Relaxed structures from a DFT study of atomic O adsorbed on β-Si3N4(10-10) with 4.5 NH2 and 4.5 NH per nm²

They can include metastable forms and reference structures, such as a clean host or a free molecule. Learned potentials proposed many of the starting structures, and made any amorphous part.

A slab (H30N54OSi36), relaxed in r2SCAN+rVV10 with the first 48 atoms held:
121
Lattice="11.5584 0 0 -1.5723 11.451 0 0 0 26" pbc="T T F"
H 10.957 0.417 5
H 8.768 2.325 5
H 6.58 4.234 5
H 4.391 6.143 5
H 2.203 8.051 5
H 0.014 9.96 5
H 4.838 0.961 6.159
H 2.649 2.869 6.159
H 0.461 4.778 6.159
H 9.831 6.686 6.159
H 7.642 8.595 6.159
H 5.454 10.504 6.159
Si 10.872 0.317 6.477
Si 8.683 2.225 6.477
Si 6.495 4.134 6.477
Si 4.306 6.042 6.477
Si 2.118 7.951 6.477
Si -0.071 9.859 6.477
N 5.232 0.477 6.955
N 9.247 0.663 6.975
N 3.044 2.386 6.955
N 7.058 2.571 6.975
N 0.855 4.294 6.955
N 4.87 4.48 6.975
N 10.225 6.203 6.955
N 2.681 6.388 6.975
N 8.037 8.111 6.955
N 0.493 8.297 6.975
N 5.848 10.02 6.955
N 9.863 10.205 6.975
N 0.355 1.511 7.179
N 9.725 3.42 7.179
N 7.536 5.328 7.179
N 5.348 7.237 7.179
N 3.159 9.145 7.179
N 0.971 11.054 7.179
Si 1.998 1.187 7.629
Si -0.191 3.095 7.629
Si 9.18 5.003 7.629
Si 6.991 6.912 7.629
Si 4.803 8.82 7.629
Si 2.614 10.729 7.629
Si 6.138 1.516 7.997
Si 3.95 3.425 7.997
Si 1.761 5.333 7.997
Si -0.427 7.242 7.997
Si 8.943 9.15 7.997
Si 6.754 11.059 7.997
N 7.24 0.589 8.932
N 5.057 2.502 8.945
N 2.88 4.419 8.948
N 0.691 6.33 8.94
N 10.058 8.237 8.945
N 7.868 10.144 8.941
N 2.111 1.266 9.366
N -0.071 3.175 9.362
N 9.318 5.098 9.355
N 7.118 6.993 9.358
N 4.929 8.901 9.362
N 2.738 10.813 9.367
Si 3.231 0.348 10.32
Si 1.047 2.263 10.324
Si 10.445 4.191 10.312
Si 8.255 6.094 10.307
Si 6.052 7.982 10.315
Si 3.857 9.888 10.317
Si 7.384 0.69 10.642
Si 5.143 2.64 10.664
Si 3.002 4.559 10.677
Si 0.829 6.479 10.662
Si 10.197 8.378 10.668
Si 8.004 10.278 10.664
N 6.808 2.281 11.028
N 9.018 0.411 11.114
N 2.46 6.139 11.131
N 0.274 8.053 11.133
N 9.635 9.954 11.14
N 4.64 4.217 11.169
N 4.118 1.429 11.322
N 1.965 3.341 11.301
N -0.209 5.275 11.283
N 9.154 7.176 11.295
N 6.958 9.069 11.306
N 4.779 10.947 11.321
N 0.149 1.24 11.412
N 9.591 3.198 11.45
N 7.389 5.087 11.414
N 5.172 6.942 11.387
N 2.975 8.856 11.394
N 0.774 10.77 11.398
Si 10.06 1.582 11.846
Si 5.746 5.363 11.861
Si 3.541 7.275 11.86
Si 1.344 9.194 11.862
Si -0.859 11.109 11.865
H 4.518 0.972 12.133
H 7.351 8.603 12.115
H 5.207 10.44 12.086
H 2.299 2.915 12.155
H 0.034 4.912 12.194
H 9.4 6.795 12.2
Si 8.198 3.821 12.273
O 7.121 2.549 12.455
N 9.893 1.276 13.547
N 5.759 5.124 13.575
N 3.472 6.986 13.56
N 1.28 8.923 13.569
N -0.933 10.842 13.574
N 8.686 4.357 13.825
H 8.943 1.277 13.894
H 9.708 11.069 13.947
H 4.828 5.099 13.973
H 2.571 7.242 13.952
H 0.37 9.158 13.954
H 6.265 5.859 14.058
H 4.199 7.436 14.102
H 1.986 9.426 14.093
H -0.241 11.359 14.103
H 10.483 1.801 14.177
H 9.483 3.91 14.248
H 7.954 4.509 14.502

A slab (H30N54Si36), relaxed in r2SCAN+rVV10 with the first 48 atoms held:
120
Lattice="11.5584 0 0 -1.5723 11.451 0 0 0 26" pbc="T T F"
H 10.957 0.417 5
H 8.768 2.325 5
H 6.58 4.234 5
H 4.391 6.143 5
H 2.203 8.051 5
H 0.014 9.96 5
H 4.838 0.961 6.159
H 2.649 2.869 6.159
H 0.461 4.778 6.159
H 9.831 6.686 6.159
H 7.642 8.595 6.159
H 5.454 10.504 6.159
Si 10.872 0.317 6.477
Si 8.683 2.225 6.477
Si 6.495 4.134 6.477
Si 4.306 6.042 6.477
Si 2.118 7.951 6.477
Si -0.071 9.859 6.477
N 5.232 0.477 6.955
N 9.247 0.663 6.975
N 3.044 2.386 6.955
N 7.058 2.571 6.975
N 0.855 4.294 6.955
N 4.87 4.48 6.975
N 10.225 6.203 6.955
N 2.681 6.388 6.975
N 8.037 8.111 6.955
N 0.493 8.297 6.975
N 5.848 10.02 6.955
N 9.863 10.205 6.975
N 0.355 1.511 7.179
N 9.725 3.42 7.179
N 7.536 5.328 7.179
N 5.348 7.237 7.179
N 3.159 9.145 7.179
N 0.971 11.054 7.179
Si 1.998 1.187 7.629
Si -0.191 3.095 7.629
Si 9.18 5.003 7.629
Si 6.991 6.912 7.629
Si 4.803 8.82 7.629
Si 2.614 10.729 7.629
Si 6.138 1.516 7.997
Si 3.95 3.425 7.997
Si 1.761 5.333 7.997
Si -0.427 7.242 7.997
Si 8.943 9.15 7.997
Si 6.754 11.059 7.997
N 7.248 0.598 8.945
N 5.06 2.506 8.945
N 2.873 4.416 8.947
N 0.685 6.324 8.943
N 10.055 8.236 8.944
N 7.87 10.144 8.948
N 2.124 1.264 9.358
N -0.062 3.181 9.355
N 9.309 5.089 9.358
N 7.119 6.995 9.358
N 4.927 8.9 9.36
N 2.74 10.807 9.358
Si 3.238 0.339 10.311
Si 1.048 2.249 10.305
Si 10.418 4.158 10.306
Si 8.231 6.069 10.308
Si 6.046 7.98 10.309
Si 3.854 9.886 10.311
Si 7.365 0.72 10.672
Si 5.177 2.628 10.672
Si 2.99 4.536 10.674
Si 0.8 6.437 10.668
Si 10.166 8.363 10.67
Si 7.993 10.268 10.679
N 8.995 0.387 11.147
N 6.809 2.295 11.146
N 4.622 4.204 11.148
N 0.238 8.007 11.136
N 2.433 6.112 11.154
N 9.629 9.936 11.17
N 0.141 1.207 11.342
N 4.135 1.418 11.301
N 1.944 3.326 11.307
N -0.24 5.228 11.316
N 9.136 7.139 11.312
N 6.955 9.047 11.308
N 4.757 10.956 11.307
N 9.519 3.115 11.355
N 7.336 5.024 11.361
N 5.149 6.934 11.363
N 2.954 8.846 11.374
N 0.775 10.739 11.368
Si 10.081 1.543 11.836
Si 7.894 3.449 11.84
Si 5.708 5.359 11.84
Si 3.521 7.269 11.845
Si 1.316 9.163 11.817
Si -0.845 11.117 11.874
H 2.295 2.879 12.145
H 0.188 4.732 12.09
H 9.567 6.642 12.082
H 7.339 8.584 12.121
H 5.128 10.508 12.135
H 4.454 1.005 12.168
N 10.048 1.293 13.542
N 7.852 3.194 13.549
N 5.664 5.098 13.55
N 1.2 8.836 13.515
N 3.502 7.02 13.558
N -0.796 11.12 13.585
H 9.148 1.535 13.945
H 6.947 3.437 13.94
H 4.756 5.329 13.94
H 0.319 8.512 13.882
H 2.612 7.288 13.961
H 4.237 7.517 14.049
H -0.163 10.486 14.037
H 10.779 1.776 14.05
H 8.566 3.7 14.061
H 6.369 5.613 14.065
H 9.882 11.223 14.07
H 1.702 9.393 14.19
